Relaxed structures from a DFT study of these cases:
- bulk tetragonal (P4mm) BaTiO3; stress-free
- bulk CsCl-type NiAl; stress-free
- a shorted capacitor of tetragonal (P4mm) BaTiO3 (001) between Ni-ended NiAl(001) electrodes; 17 cation planes thick, ending in BaO, CsCl-type NiAl strained to fit the film, abrupt single-domain model

They can include metastable forms, forms that only their symmetry keeps from distorting, and reference structures, such as a clean host or a free molecule. Many lattices were held, and may come from another functional. Learned potentials proposed many of the starting structures, and made any amorphous part.

A periodic stack of film and electrode (6 Al, 9 Ba, 8 Ni, 25 O and 8 Ti atoms), relaxed in r2SCAN+rVV10 with its third lattice vector free:
56
Lattice="3.9652 0 0 0 3.9652 0 0 0 46.2033" pbc="T T T"
Ba 0 0 0.175
O 1.983 0 2.008
O 0 1.983 2.008
Ti 1.983 1.983 2.095
O 1.983 1.983 3.958
Ba 0 0 4.096
O 1.983 0 6.042
O 0 1.983 6.042
Ti 1.983 1.983 6.168
O 1.983 1.983 8.015
Ba 0 0 8.131
O 1.983 0 10.091
O 0 1.983 10.091
Ti 1.983 1.983 10.221
O 1.983 1.983 12.067
Ba 0 0 12.181
O 1.983 0 14.145
O 0 1.983 14.145
Ti 1.983 1.983 14.275
O 1.983 1.983 16.121
Ba 0 0 16.234
O 1.983 0 18.197
O 0 1.983 18.197
Ti 1.983 1.983 18.327
O 1.983 1.983 20.173
Ba 0 0 20.287
O 1.983 0 22.25
O 0 1.983 22.25
Ti 1.983 1.983 22.381
O 1.983 1.983 24.226
Ba 0 0 24.341
O 1.983 0 26.307
O 0 1.983 26.307
Ti 1.983 1.983 26.437
O 1.983 1.983 28.279
Ba 0 0 28.395
O 1.983 0 30.389
O 0 1.983 30.389
Ti 1.983 1.983 30.516
O 1.983 1.983 32.327
Ba 0 0 32.437
Ni 1.983 1.983 35.235
Ni 0 0 35.375
Al 1.983 0 36.648
Al 0 1.983 36.648
Ni 0 0 38.183
Ni 1.983 1.983 38.183
Al 1.983 0 39.631
Al 0 1.983 39.631
Ni 0 0 41.071
Ni 1.983 1.983 41.104
Al 1.983 0 42.581
Al 0 1.983 42.581
Ni 0 0 43.768
Ni 1.983 1.983 44.152
O 1.983 1.983 46.093
